Relaxed structures from a DFT study of tricarbonyl(1,3-cyclohexadiene)ruthenium adsorbed on bare Ru(0001)

They can include metastable forms and reference structures, such as a clean host or a free molecule. Learned potentials proposed many of the starting structures, and made any amorphous part.

A slab (C9H8O3Ru65), relaxed in r2SCAN+rVV10 with the first 32 atoms held:
85
Lattice="10.788 0 0 -5.394 9.3427 0 0 0 27" pbc="T T F"
Ru 0 1.557 5
Ru 2.697 1.557 5
Ru 5.394 1.557 5
Ru 8.091 1.557 5
Ru -1.349 3.893 5
Ru 1.349 3.893 5
Ru 4.045 3.893 5
Ru 6.743 3.893 5
Ru -2.697 6.229 5
Ru 0 6.229 5
Ru 2.697 6.229 5
Ru 5.394 6.229 5
Ru -4.045 8.564 5
Ru -1.349 8.564 5
Ru 1.349 8.564 5
Ru 4.045 8.564 5
Ru 1.349 0.779 7.126
Ru 4.045 0.779 7.126
Ru 6.743 0.779 7.126
Ru 9.44 0.779 7.126
Ru 0 3.114 7.126
Ru 2.697 3.114 7.126
Ru 5.394 3.114 7.126
Ru 8.091 3.114 7.126
Ru -1.349 5.45 7.126
Ru 1.349 5.45 7.126
Ru 4.045 5.45 7.126
Ru 6.743 5.45 7.126
Ru -2.697 7.786 7.126
Ru 0 7.786 7.126
Ru 2.697 7.786 7.126
Ru 5.394 7.786 7.126
Ru 2.71 1.559 9.243
Ru 5.399 1.559 9.241
Ru 4.058 3.887 9.249
Ru 6.757 3.884 9.243
Ru -2.696 6.226 9.24
Ru 0.016 6.226 9.243
Ru 2.705 6.224 9.248
Ru 5.405 6.222 9.248
Ru -4.041 8.551 9.241
Ru -1.339 8.559 9.219
Ru 1.358 8.553 9.242
Ru 4.053 8.565 9.244
Ru -0.016 1.569 9.251
Ru 8.128 1.567 9.261
Ru -1.338 3.861 9.253
Ru 1.347 3.884 9.252
Ru 1.405 0.741 11.287
Ru 6.694 0.744 11.291
Ru 4.051 0.78 11.265
Ru 2.734 3.137 11.283
Ru 5.38 3.132 11.283
Ru 4.052 5.446 11.289
Ru -1.347 5.516 11.289
Ru 1.389 5.462 11.287
Ru 6.717 5.46 11.282
Ru 2.71 7.746 11.283
Ru 5.391 7.746 11.282
Ru -2.695 7.783 11.265
Ru 0.003 7.783 11.267
Ru 9.431 0.725 11.47
Ru 0.061 3.149 11.503
Ru 8.057 3.128 11.466
C 0.266 1.49 12.919
C -1.321 4.129 12.911
C 7.898 1.345 12.983
O 6.884 0.772 13.415
O 1.239 0.884 13.415
O -1.363 5.276 13.409
Ru 9.426 2.308 13.728
H 7.657 3.998 15.209
H 4.805 9.337 15.222
C 8.229 3.106 15.448
C 9.632 0.891 15.457
H 6.522 1.839 15.632
H 2.355 9.244 15.602
C -0.405 2.079 15.672
H 0.678 2.093 15.686
C -1.164 3.28 15.667
H -0.687 4.252 15.678
C 8.296 0.69 16.122
C 7.48 1.99 16.13
H 8.469 0.327 17.142
H 7.254 2.304 17.157

A slab (C9H8O3Ru65), relaxed in r2SCAN+rVV10 with the first 32 atoms held:
85
Lattice="10.788 0 0 -5.394 9.3427 0 0 0 27" pbc="T T F"
Ru 0 1.557 5
Ru 2.697 1.557 5
Ru 5.394 1.557 5
Ru 8.091 1.557 5
Ru -1.349 3.893 5
Ru 1.349 3.893 5
Ru 4.045 3.893 5
Ru 6.743 3.893 5
Ru -2.697 6.229 5
Ru 0 6.229 5
Ru 2.697 6.229 5
Ru 5.394 6.229 5
Ru -4.045 8.564 5
Ru -1.349 8.564 5
Ru 1.349 8.564 5
Ru 4.045 8.564 5
Ru 1.349 0.779 7.126
Ru 4.045 0.779 7.126
Ru 6.743 0.779 7.126
Ru 9.44 0.779 7.126
Ru 0 3.114 7.126
Ru 2.697 3.114 7.126
Ru 5.394 3.114 7.126
Ru 8.091 3.114 7.126
Ru -1.349 5.45 7.126
Ru 1.349 5.45 7.126
Ru 4.045 5.45 7.126
Ru 6.743 5.45 7.126
Ru -2.697 7.786 7.126
Ru 0 7.786 7.126
Ru 2.697 7.786 7.126
Ru 5.394 7.786 7.126
Ru 5.404 1.545 9.247
Ru 0.009 1.554 9.236
Ru 8.095 1.562 9.237
Ru -1.334 3.901 9.223
Ru 6.738 3.887 9.227
Ru -2.687 6.22 9.248
Ru 0.01 6.231 9.249
Ru 2.705 6.212 9.242
Ru 5.406 6.221 9.242
Ru 4.051 8.543 9.23
Ru 2.705 1.55 9.258
Ru 1.345 3.88 9.256
Ru 4.047 3.89 9.253
Ru -4.039 8.565 9.25
Ru -1.331 8.566 9.252
Ru 1.352 8.577 9.253
Ru 4.051 0.746 11.297
Ru 9.441 0.736 11.319
Ru 1.39 0.775 11.328
Ru 2.718 3.13 11.285
Ru 5.362 3.123 11.315
Ru 1.342 5.405 11.286
Ru -1.333 5.478 11.293
Ru 4.046 5.458 11.278
Ru 6.752 5.487 11.277
Ru 2.701 7.728 11.309
Ru 5.421 7.744 11.273
Ru -2.693 7.784 11.287
Ru -0.032 7.782 11.296
Ru -0.035 3.169 11.38
Ru 8.1 3.166 11.355
Ru 6.771 0.777 11.478
C -0.244 1.674 12.817
C 6.983 2.87 12.985
C 2.403 9.216 13.001
O 0.789 1.214 13.366
O 5.959 3.327 13.484
O 2.415 8.082 13.482
Ru 8.523 1.674 13.615
H -1.863 4.17 14.969
H 0.39 3.086 15.155
H 4.05 8.812 15.164
C -1.739 3.128 15.255
C 9.321 0.529 15.361
C 8 0.996 15.611
C 7.868 2.409 15.583
H 6.896 2.88 15.64
H 7.137 0.348 15.707
H 0.629 0.844 15.679
C -0.402 2.748 15.827
C -0.318 1.234 16.045
H -0.26 3.292 16.77
H -0.374 0.996 17.114

A slab (C9H8O3Ru65), relaxed in r2SCAN+rVV10 with the first 32 atoms held:
85
Lattice="10.788 0 0 -5.394 9.3427 0 0 0 27" pbc="T T F"
Ru 0 1.557 5
Ru 2.697 1.557 5
Ru 5.394 1.557 5
Ru 8.091 1.557 5
Ru -1.349 3.893 5
Ru 1.349 3.893 5
Ru 4.045 3.893 5
Ru 6.743 3.893 5
Ru -2.697 6.229 5
Ru 0 6.229 5
Ru 2.697 6.229 5
Ru 5.394 6.229 5
Ru -4.045 8.564 5
Ru -1.349 8.564 5
Ru 1.349 8.564 5
Ru 4.045 8.564 5
Ru 1.349 0.779 7.126
Ru 4.045 0.779 7.126
Ru 6.743 0.779 7.126
Ru 9.44 0.779 7.126
Ru 0 3.114 7.126
Ru 2.697 3.114 7.126
Ru 5.394 3.114 7.126
Ru 8.091 3.114 7.126
Ru -1.349 5.45 7.126
Ru 1.349 5.45 7.126
Ru 4.045 5.45 7.126
Ru 6.743 5.45 7.126
Ru -2.697 7.786 7.126
Ru 0 7.786 7.126
Ru 2.697 7.786 7.126
Ru 5.394 7.786 7.126
Ru 0.005 1.547 9.218
Ru 2.702 1.557 9.221
Ru 8.095 1.556 9.224
Ru -1.344 3.89 9.238
Ru 1.364 3.885 9.233
Ru 0.008 6.221 9.249
Ru 5.397 6.208 9.248
Ru 4.05 8.545 9.234
Ru -1.346 8.562 9.248
Ru 5.406 1.549 9.258
Ru 4.05 3.891 9.261
Ru 6.764 3.884 9.258
Ru -2.692 6.23 9.254
Ru 2.701 6.226 9.257
Ru -4.039 8.578 9.254
Ru 1.351 8.561 9.251
Ru 4.023 0.77 11.287
Ru 6.706 0.765 11.322
Ru 9.443 0.758 11.325
Ru 2.733 3.098 11.287
Ru 5.364 3.127 11.288
Ru 4.046 5.442 11.29
Ru 6.758 5.416 11.287
Ru -1.381 5.484 11.295
Ru 1.38 5.475 11.303
Ru 5.399 7.745 11.31
Ru -2.665 7.788 11.292
Ru -0.006 7.78 11.289
Ru 2.674 7.761 11.28
Ru 1.337 0.799 11.411
Ru 0.02 3.172 11.369
Ru 8.108 3.166 11.392
C 8.253 1.674 12.818
C 0.291 0.042 12.985
C 0.471 3.626 13.192
O 7.237 1.181 13.377
O 5.709 8.224 13.422
Ru -0.551 1.761 13.653
O 1.003 4.444 13.875
H 3.138 9.225 14.928
C 9.383 0.465 15.264
H 1.675 2.481 15.32
H -3.695 9.312 15.398
C 9.165 1.844 15.524
C 0.777 1.888 15.466
H 8.189 2.313 15.504
C -0.432 2.605 15.668
H -0.456 3.685 15.747
H 5.162 8.068 15.715
C 0.976 0.504 16.018
C 5.042 9.088 16.073
H 1.429 0.589 17.014
H 4.677 9.025 17.105

A slab (C9H8O3Ru65), relaxed in r2SCAN+rVV10 with the first 32 atoms held:
85
Lattice="10.788 0 0 -5.394 9.3427 0 0 0 27" pbc="T T F"
Ru 0 1.557 5
Ru 2.697 1.557 5
Ru 5.394 1.557 5
Ru 8.091 1.557 5
Ru -1.349 3.893 5
Ru 1.349 3.893 5
Ru 4.045 3.893 5
Ru 6.743 3.893 5
Ru -2.697 6.229 5
Ru 0 6.229 5
Ru 2.697 6.229 5
Ru 5.394 6.229 5
Ru -4.045 8.564 5
Ru -1.349 8.564 5
Ru 1.349 8.564 5
Ru 4.045 8.564 5
Ru 1.349 0.779 7.126
Ru 4.045 0.779 7.126
Ru 6.743 0.779 7.126
Ru 9.44 0.779 7.126
Ru 0 3.114 7.126
Ru 2.697 3.114 7.126
Ru 5.394 3.114 7.126
Ru 8.091 3.114 7.126
Ru -1.349 5.45 7.126
Ru 1.349 5.45 7.126
Ru 4.045 5.45 7.126
Ru 6.743 5.45 7.126
Ru -2.697 7.786 7.126
Ru 0 7.786 7.126
Ru 2.697 7.786 7.126
Ru 5.394 7.786 7.126
Ru 5.411 1.562 9.248
Ru -1.341 3.883 9.249
Ru 1.358 3.88 9.238
Ru -2.698 6.215 9.221
Ru 0.012 6.222 9.242
Ru 2.702 6.223 9.242
Ru 5.397 6.215 9.238
Ru -4.037 8.568 9.212
Ru -1.325 8.576 9.213
Ru 4.048 8.573 9.236
Ru 0.026 1.544 9.266
Ru 2.692 1.552 9.254
Ru 8.101 1.557 9.26
Ru 4.06 3.89 9.261
Ru 6.745 3.903 9.262
Ru 1.36 8.556 9.259
Ru 4.048 0.779 11.285
Ru 6.736 0.772 11.296
Ru 9.378 0.766 11.341
Ru 2.719 3.117 11.297
Ru 5.403 3.106 11.301
Ru 8.065 3.088 11.286
Ru -1.322 5.425 11.306
Ru 1.353 5.43 11.28
Ru 4.026 5.399 11.292
Ru -2.668 7.804 11.264
Ru 0.009 7.8 11.274
Ru 2.668 7.791 11.291
Ru 5.331 7.757 11.334
Ru 0.019 3.144 11.356
Ru 6.724 5.454 11.405
Ru 1.377 0.722 11.455
C 0.066 1.596 12.74
C -2.787 6.267 12.904
C 4.863 7.401 13.287
O -1.838 5.618 13.387
Ru -3.953 7.787 13.511
O -0.25 1.616 13.894
O 3.89 7.144 13.918
H -1.424 9.002 14.258
H 1.865 0.892 14.841
C -2.207 8.471 14.793
C -3.397 9.186 15.069
H -0.958 6.796 15.256
C -4.489 8.392 15.523
C 6.551 6.993 15.576
H 5.314 8.824 15.649
H -2.771 5.451 15.711
H 5.685 6.349 15.695
C -1.76 7.37 15.719
C -2.932 6.457 16.101
H -1.33 7.846 16.609
H -3.013 6.357 17.19

A slab (C9H8O3Ru65), relaxed in r2SCAN+rVV10 with the first 32 atoms held:
85
Lattice="10.788 0 0 -5.394 9.3427 0 0 0 27" pbc="T T F"
Ru 0 1.557 5
Ru 2.697 1.557 5
Ru 5.394 1.557 5
Ru 8.091 1.557 5
Ru -1.349 3.893 5
Ru 1.349 3.893 5
Ru 4.045 3.893 5
Ru 6.743 3.893 5
Ru -2.697 6.229 5
Ru 0 6.229 5
Ru 2.697 6.229 5
Ru 5.394 6.229 5
Ru -4.045 8.564 5
Ru -1.349 8.564 5
Ru 1.349 8.564 5
Ru 4.045 8.564 5
Ru 1.349 0.779 7.126
Ru 4.045 0.779 7.126
Ru 6.743 0.779 7.126
Ru 9.44 0.779 7.126
Ru 0 3.114 7.126
Ru 2.697 3.114 7.126
Ru 5.394 3.114 7.126
Ru 8.091 3.114 7.126
Ru -1.349 5.45 7.126
Ru 1.349 5.45 7.126
Ru 4.045 5.45 7.126
Ru 6.743 5.45 7.126
Ru -2.697 7.786 7.126
Ru 0 7.786 7.126
Ru 2.697 7.786 7.126
Ru 5.394 7.786 7.126
Ru 8.097 1.546 9.249
Ru -0.013 1.56 9.22
Ru 2.716 1.555 9.228
Ru 5.414 1.567 9.219
Ru -1.358 3.895 9.244
Ru 1.367 3.877 9.246
Ru 4.046 3.893 9.224
Ru -0.002 6.228 9.243
Ru 2.707 6.215 9.247
Ru -4.043 8.535 9.228
Ru -1.346 8.552 9.24
Ru 1.359 8.56 9.248
Ru 6.758 3.891 9.263
Ru -2.685 6.232 9.263
Ru 5.405 6.229 9.269
Ru 4.046 8.552 9.259
Ru 4.13 0.744 11.287
Ru 1.309 0.763 11.285
Ru 6.729 0.782 11.277
Ru 9.406 0.775 11.276
Ru -0.028 3.139 11.306
Ru 5.39 3.118 11.287
Ru 8.073 3.071 11.292
Ru 4.023 5.417 11.292
Ru 1.351 5.469 11.29
Ru 0.029 7.781 11.291
Ru 2.673 7.772 11.288
Ru 5.338 7.757 11.337
Ru 2.715 3.061 11.405
Ru -1.325 5.443 11.355
Ru 6.699 5.391 11.351
Ru -2.696 7.832 11.518
C -2.608 6.233 12.781
C 1.493 2.396 12.943
C -4.006 8.71 12.955
Ru 2.67 0.834 13.439
O 0.51 2.975 13.434
O 5.812 8.134 13.47
O -2.738 5.997 13.943
H 5.541 0.221 14.004
H 5.454 2.67 14.324
C 4.707 0.682 14.526
H 3.473 3.647 14.991
H -1.585 8.085 14.983
C 4.954 2.058 15.083
C -1.653 9.163 15.074
C 2.462 1.825 15.421
C 2.545 0.423 15.572
H 1.499 2.286 15.614
C 3.659 2.732 15.56
H 5.67 1.964 15.909
H -3.681 9.159 15.906
H 3.744 3.036 16.61

A slab (C9H8O3Ru65), relaxed in rev-vdW-DF2 with the first 32 atoms held:
85
Lattice="10.8452 0 0 -5.4226 9.3922 0 0 0 27.1431" pbc="T T F"
Ru 0 1.565 5.026
Ru 2.711 1.565 5.026
Ru 5.423 1.565 5.026
Ru 8.134 1.565 5.026
Ru -1.356 3.914 5.026
Ru 1.356 3.914 5.026
Ru 4.066 3.914 5.026
Ru 6.779 3.914 5.026
Ru -2.711 6.262 5.026
Ru 0 6.262 5.026
Ru 2.711 6.262 5.026
Ru 5.423 6.262 5.026
Ru -4.066 8.609 5.026
Ru -1.356 8.609 5.026
Ru 1.356 8.609 5.026
Ru 4.066 8.609 5.026
Ru 1.356 0.783 7.164
Ru 4.066 0.783 7.164
Ru 6.779 0.783 7.164
Ru 9.49 0.783 7.164
Ru 0 3.131 7.164
Ru 2.711 3.131 7.164
Ru 5.423 3.131 7.164
Ru 8.134 3.131 7.164
Ru -1.356 5.479 7.164
Ru 1.356 5.479 7.164
Ru 4.066 5.479 7.164
Ru 6.779 5.479 7.164
Ru -2.711 7.827 7.164
Ru 0 7.827 7.164
Ru 2.711 7.827 7.164
Ru 5.423 7.827 7.164
Ru -0.02 1.578 9.301
Ru 2.724 1.569 9.291
Ru 5.425 1.567 9.288
Ru 8.17 1.577 9.309
Ru -1.346 3.881 9.303
Ru 1.353 3.905 9.3
Ru 4.077 3.907 9.296
Ru 6.792 3.907 9.291
Ru -2.713 6.26 9.288
Ru 0.015 6.26 9.291
Ru 2.717 6.259 9.295
Ru 5.433 6.257 9.295
Ru -4.062 8.596 9.289
Ru -1.347 8.605 9.267
Ru 1.365 8.598 9.29
Ru 4.073 8.613 9.293
Ru 1.414 0.745 11.345
Ru 6.726 0.748 11.349
Ru 4.069 0.782 11.326
Ru 2.745 3.155 11.345
Ru 5.404 3.151 11.342
Ru -1.355 5.548 11.349
Ru 1.398 5.493 11.347
Ru 4.072 5.477 11.348
Ru 6.752 5.487 11.344
Ru -2.707 7.825 11.327
Ru 0.001 7.827 11.328
Ru 2.725 7.79 11.345
Ru 5.419 7.786 11.342
Ru 9.485 0.733 11.532
Ru 8.093 3.146 11.531
Ru 0.06 3.166 11.559
C 7.894 1.443 13.034
C 0.225 1.452 12.973
C -1.274 4.16 12.977
O 1.206 0.847 13.479
O 6.879 0.861 13.479
O -1.311 5.313 13.479
Ru 9.471 2.335 13.793
H 7.758 4.099 15.279
H 4.728 9.372 15.294
C 9.618 0.906 15.531
C 8.299 3.179 15.524
H 6.534 1.976 15.705
C -0.425 2.068 15.745
C -1.14 3.302 15.74
H 2.269 9.375 15.68
H 0.666 2.039 15.766
H -0.624 4.263 15.758
C 8.274 0.757 16.201
C 7.506 2.091 16.207
H 8.436 0.388 17.23
H 7.287 2.417 17.24

A slab (C9H8O3Ru65), relaxed in vdW-DF2 with the first 32 atoms held:
85
Lattice="11.1785 0 0 -5.5893 9.6809 0 0 0 27.9774" pbc="T T F"
Ru 0 1.613 5.181
Ru 2.795 1.613 5.181
Ru 5.589 1.613 5.181
Ru 8.384 1.613 5.181
Ru -1.398 4.034 5.181
Ru 1.398 4.034 5.181
Ru 4.191 4.034 5.181
Ru 6.987 4.034 5.181
Ru -2.795 6.455 5.181
Ru 0 6.455 5.181
Ru 2.795 6.455 5.181
Ru 5.589 6.455 5.181
Ru -4.191 8.874 5.181
Ru -1.398 8.874 5.181
Ru 1.398 8.874 5.181
Ru 4.191 8.874 5.181
Ru 1.398 0.807 7.384
Ru 4.191 0.807 7.384
Ru 6.987 0.807 7.384
Ru 9.782 0.807 7.384
Ru 0 3.227 7.384
Ru 2.795 3.227 7.384
Ru 5.589 3.227 7.384
Ru 8.384 3.227 7.384
Ru -1.398 5.647 7.384
Ru 1.398 5.647 7.384
Ru 4.191 5.647 7.384
Ru 6.987 5.647 7.384
Ru -2.795 8.068 7.384
Ru 0 8.068 7.384
Ru 2.795 8.068 7.384
Ru 5.589 8.068 7.384
Ru -0.011 1.626 9.587
Ru 2.809 1.611 9.572
Ru 5.6 1.615 9.581
Ru 8.412 1.612 9.582
Ru -1.397 4.013 9.584
Ru 1.394 4.028 9.58
Ru 4.208 4.028 9.581
Ru 7.001 4.027 9.575
Ru 0.011 6.446 9.584
Ru 2.796 6.445 9.58
Ru -2.79 6.457 9.574
Ru 5.598 6.456 9.582
Ru -4.192 8.869 9.583
Ru -1.389 8.871 9.555
Ru 1.399 8.866 9.571
Ru 4.201 8.876 9.573
Ru 1.453 0.766 11.704
Ru 4.202 0.808 11.672
Ru 6.93 0.776 11.707
Ru 5.593 3.239 11.692
Ru 2.854 3.254 11.674
Ru 1.421 5.646 11.694
Ru 4.198 5.646 11.693
Ru -1.384 5.721 11.711
Ru 6.947 5.676 11.677
Ru 2.798 8.007 11.674
Ru -2.79 8.079 11.673
Ru -0.006 8.061 11.673
Ru 5.58 8.057 11.692
Ru 9.729 0.735 11.873
Ru 0.092 3.23 11.88
Ru 8.361 3.308 11.882
C 0.502 2.039 13.508
C -1.975 4.255 13.516
C 8.487 0.957 13.551
O 7.452 0.429 13.953
O 1.444 1.398 13.971
O -1.919 5.391 13.985
Ru 9.749 2.398 14.258
H 0.029 0.373 15.898
H 7.524 3.465 15.876
C 10.394 1.056 16.114
C 8.342 2.784 16.088
H 3.246 9.258 16.119
H 7.069 1.067 16.332
C -0.456 2.423 16.313
H 0.57 2.768 16.339
C -1.542 3.352 16.289
H -1.365 4.419 16.322
C 9.134 0.448 16.707
C 7.972 1.479 16.78
H 9.376 0.071 17.709
H 7.732 1.706 17.827

A slab (C9H8O3Ru65), relaxed in rev-vdW-DF2 with the first 32 atoms held:
85
Lattice="10.8452 0 0 -5.4226 9.3922 0 0 0 27.1431" pbc="T T F"
Ru 0 1.565 5.026
Ru 2.711 1.565 5.026
Ru 5.423 1.565 5.026
Ru 8.134 1.565 5.026
Ru -1.356 3.914 5.026
Ru 1.356 3.914 5.026
Ru 4.066 3.914 5.026
Ru 6.779 3.914 5.026
Ru -2.711 6.262 5.026
Ru 0 6.262 5.026
Ru 2.711 6.262 5.026
Ru 5.423 6.262 5.026
Ru -4.066 8.609 5.026
Ru -1.356 8.609 5.026
Ru 1.356 8.609 5.026
Ru 4.066 8.609 5.026
Ru 1.356 0.783 7.164
Ru 4.066 0.783 7.164
Ru 6.779 0.783 7.164
Ru 9.49 0.783 7.164
Ru 0 3.131 7.164
Ru 2.711 3.131 7.164
Ru 5.423 3.131 7.164
Ru 8.134 3.131 7.164
Ru -1.356 5.479 7.164
Ru 1.356 5.479 7.164
Ru 4.066 5.479 7.164
Ru 6.779 5.479 7.164
Ru -2.711 7.827 7.164
Ru 0 7.827 7.164
Ru 2.711 7.827 7.164
Ru 5.423 7.827 7.164
Ru -0.014 1.568 9.269
Ru 2.729 1.563 9.277
Ru 5.44 1.575 9.268
Ru 8.14 1.555 9.296
Ru -1.366 3.916 9.294
Ru 1.372 3.899 9.295
Ru 4.066 3.914 9.273
Ru 6.791 3.913 9.308
Ru 2.719 6.248 9.295
Ru -2.702 6.266 9.31
Ru -0.001 6.262 9.289
Ru 5.432 6.262 9.315
Ru -4.065 8.583 9.279
Ru -1.356 8.599 9.288
Ru 1.364 8.606 9.295
Ru 4.066 8.6 9.306
Ru 4.15 0.749 11.35
Ru 6.765 0.786 11.338
Ru 9.453 0.781 11.338
Ru 5.418 3.135 11.347
Ru 2.686 7.813 11.349
Ru 1.318 0.771 11.35
Ru 8.116 3.089 11.352
Ru -0.032 3.156 11.366
Ru 4.045 5.448 11.354
Ru 6.738 5.423 11.415
Ru -1.334 5.477 11.411
Ru 1.357 5.501 11.351
Ru 0.026 7.823 11.351
Ru 5.363 7.798 11.396
Ru 2.729 3.08 11.464
Ru -2.71 7.871 11.575
C -2.641 6.242 12.846
C 1.491 2.392 13
C -4.025 8.762 13.01
Ru 2.688 0.84 13.514
O 0.506 2.98 13.5
O 5.844 8.187 13.535
O -2.731 6.038 14.026
H 5.523 0.102 14.1
H 5.567 2.563 14.409
C 4.707 0.612 14.62
H 3.622 3.652 15.045
H -1.71 8.102 15.106
C 5.023 1.98 15.171
C -1.73 9.192 15.175
C 2.514 1.879 15.489
C 3.757 2.727 15.628
C 2.524 0.471 15.663
H 1.567 2.394 15.67
H 5.728 1.854 16.014
H -3.768 9.302 16.007
H 3.847 3.042 16.684

A slab (C9H8O3Ru65), relaxed in vdW-DF2 with the first 32 atoms held:
85
Lattice="11.1785 0 0 -5.5893 9.6809 0 0 0 27.9774" pbc="T T F"
Ru 0 1.613 5.181
Ru 2.795 1.613 5.181
Ru 5.589 1.613 5.181
Ru 8.384 1.613 5.181
Ru -1.398 4.034 5.181
Ru 1.398 4.034 5.181
Ru 4.191 4.034 5.181
Ru 6.987 4.034 5.181
Ru -2.795 6.455 5.181
Ru 0 6.455 5.181
Ru 2.795 6.455 5.181
Ru 5.589 6.455 5.181
Ru -4.191 8.874 5.181
Ru -1.398 8.874 5.181
Ru 1.398 8.874 5.181
Ru 4.191 8.874 5.181
Ru 1.398 0.807 7.384
Ru 4.191 0.807 7.384
Ru 6.987 0.807 7.384
Ru 9.782 0.807 7.384
Ru 0 3.227 7.384
Ru 2.795 3.227 7.384
Ru 5.589 3.227 7.384
Ru 8.384 3.227 7.384
Ru -1.398 5.647 7.384
Ru 1.398 5.647 7.384
Ru 4.191 5.647 7.384
Ru 6.987 5.647 7.384
Ru -2.795 8.068 7.384
Ru 0 8.068 7.384
Ru 2.795 8.068 7.384
Ru 5.589 8.068 7.384
Ru 5.608 1.626 9.548
Ru -0.016 1.621 9.557
Ru 2.81 1.61 9.557
Ru 8.391 1.603 9.579
Ru -1.402 4.036 9.572
Ru 1.417 4.018 9.587
Ru 4.185 4.032 9.558
Ru 6.999 4.035 9.592
Ru 2.803 6.442 9.577
Ru -2.779 6.463 9.602
Ru -0.005 6.452 9.576
Ru 5.595 6.453 9.602
Ru -4.188 8.848 9.553
Ru -1.396 8.866 9.58
Ru 1.411 8.874 9.583
Ru 4.192 8.862 9.59
Ru 1.358 0.764 11.67
Ru 4.293 0.773 11.701
Ru 6.97 0.819 11.687
Ru 9.755 0.81 11.678
Ru 5.584 3.242 11.683
Ru 8.364 3.196 11.698
Ru -0.039 3.273 11.71
Ru 4.163 5.613 11.701
Ru 6.942 5.583 11.719
Ru 1.409 5.671 11.694
Ru 5.537 8.019 11.734
Ru 0.047 8.076 11.697
Ru 2.776 8.06 11.696
Ru 2.806 3.164 11.832
Ru -1.389 5.652 11.785
Ru -2.778 8.114 11.98
C -2.233 6.724 13.411
C 1.665 2.599 13.53
C -4.114 9.078 13.472
Ru 2.781 0.915 13.911
O 0.671 3.144 14.004
O 6.108 8.491 13.992
O -2.25 6.554 14.588
H 5.737 1.537 14.803
C 4.778 1.486 15.307
H 4.404 3.6 15.334
H -0.806 8.998 15.332
C 4.244 0.224 15.578
C 2.873 0.143 16.022
C 4.324 2.75 16.016
C 2.175 1.363 16.149
H -3.187 8.861 16.165
H 1.104 1.322 16.315
H 2.284 3.504 16.303
C 2.88 2.637 16.591
H 5.038 2.95 16.826
H 2.915 2.639 17.688
